Relaxed structures: P63mc InN(10-10) on P42/mnm MgF2(101)

4 cells of InN(10-10) on 3 of MgF2(101), with [0001] along [10-1]; the film is strained by −2.8% and −4.0% in the plane and +3.3% along its normal. The learned potential PET-MAD placed the film on the substrate, for up to three pairs of terminations. DFT then relaxed up to 6 Å on each side of the interface, with the rest of the substrate held and the rest of the film rigid, and the same atoms of each slab alone.

The strained slab of P63mc InN(10-10) alone (64 In and 64 N atoms), relaxed in r2SCAN+rVV10:
128
Lattice="0 5.495 0 -13.759 0 0 0 0 38.4" pbc="T T F"
N -10.474 2.692 7.515
N -7.035 2.692 7.515
N -3.595 2.692 7.515
N -0.155 2.692 7.515
In -10.475 4.715 7.791
In -7.035 4.715 7.791
In -3.596 4.715 7.791
In -0.156 4.715 7.791
In -12.194 2.148 8.594
In -8.755 2.148 8.594
In -5.315 2.148 8.594
In -1.875 2.148 8.594
N -12.195 0.022 8.696
N -8.755 0.022 8.696
N -5.316 0.022 8.696
N -1.876 0.022 8.696
N -12.195 2.739 10.713
N -8.755 2.739 10.713
N -5.315 2.74 10.713
N -1.876 2.739 10.713
In -12.195 4.872 10.774
In -8.755 4.872 10.774
In -5.316 4.872 10.774
In -1.876 4.872 10.774
N -10.475 0.01 11.85
N -7.035 0.01 11.85
N -3.596 0.01 11.85
N -0.156 0.01 11.85
In -10.475 2.153 11.822
In -7.035 2.153 11.822
In -3.596 2.153 11.822
In -0.156 2.153 11.822
N -10.475 2.751 13.888
N -7.035 2.751 13.888
N -3.595 2.751 13.888
N -0.155 2.751 13.888
In -10.475 4.89 13.898
In -7.035 4.89 13.898
In -3.595 4.89 13.898
In -0.155 4.89 13.898
N -12.194 0.004 15.01
N -8.755 0.004 15.01
N -5.315 0.004 15.01
N -1.875 0.004 15.01
In -12.195 2.143 15
In -8.755 2.143 15
In -5.315 2.143 15
In -1.875 2.143 15
N -12.194 2.751 17.055
N -8.755 2.751 17.055
N -5.315 2.751 17.055
N -1.875 2.751 17.055
In -12.194 4.89 17.066
In -8.755 4.89 17.066
In -5.315 4.89 17.066
In -1.875 4.89 17.066
N -10.475 0.004 18.178
N -7.035 0.004 18.178
N -3.595 0.004 18.178
N -0.155 0.004 18.178
In -10.475 2.143 18.167
In -7.035 2.143 18.167
In -3.595 2.143 18.167
In -0.155 2.143 18.167
N -10.475 2.751 20.222
N -7.035 2.751 20.222
N -3.595 2.751 20.222
N -0.155 2.751 20.222
In -10.475 4.89 20.233
In -7.035 4.89 20.233
In -3.595 4.89 20.233
In -0.155 4.89 20.233
N -12.194 0.004 21.345
N -8.755 0.004 21.345
N -5.315 0.004 21.345
N -1.875 0.004 21.345
In -12.195 2.143 21.334
In -8.755 2.143 21.334
In -5.315 2.143 21.334
In -1.875 2.143 21.334
N -12.194 2.751 23.39
N -8.755 2.751 23.39
N -5.315 2.751 23.39
N -1.875 2.751 23.39
In -12.194 4.89 23.4
In -8.755 4.89 23.4
In -5.315 4.89 23.4
In -1.875 4.89 23.4
N -10.475 0.004 24.512
N -7.035 0.004 24.512
N -3.595 0.004 24.512
N -0.155 0.004 24.512
In -10.475 2.143 24.502
In -7.035 2.143 24.502
In -3.595 2.143 24.502
In -0.155 2.143 24.502
N -10.476 2.762 26.551
N -7.036 2.762 26.551
N -3.597 2.762 26.551
N -0.157 2.762 26.551
In -10.475 4.904 26.576
In -7.035 4.904 26.576
In -3.596 4.904 26.576
In -0.156 4.904 26.576
In -12.196 2.125 27.613
In -8.756 2.125 27.613
In -5.317 2.125 27.613
In -1.877 2.125 27.613
N -12.195 5.488 27.692
N -8.755 5.488 27.692
N -5.316 5.488 27.692
N -1.876 5.488 27.692
N -12.196 2.768 29.702
N -8.757 2.768 29.702
N -5.317 2.768 29.702
N -1.877 2.768 29.702
In -12.193 4.891 29.807
In -8.754 4.891 29.807
In -5.314 4.891 29.807
In -1.874 4.891 29.807
In -10.476 1.951 30.571
In -7.037 1.951 30.571
In -3.597 1.951 30.571
In -0.157 1.951 30.571
N -10.475 5.437 30.888
N -7.035 5.437 30.888
N -3.595 5.437 30.888
N -0.155 5.437 30.888
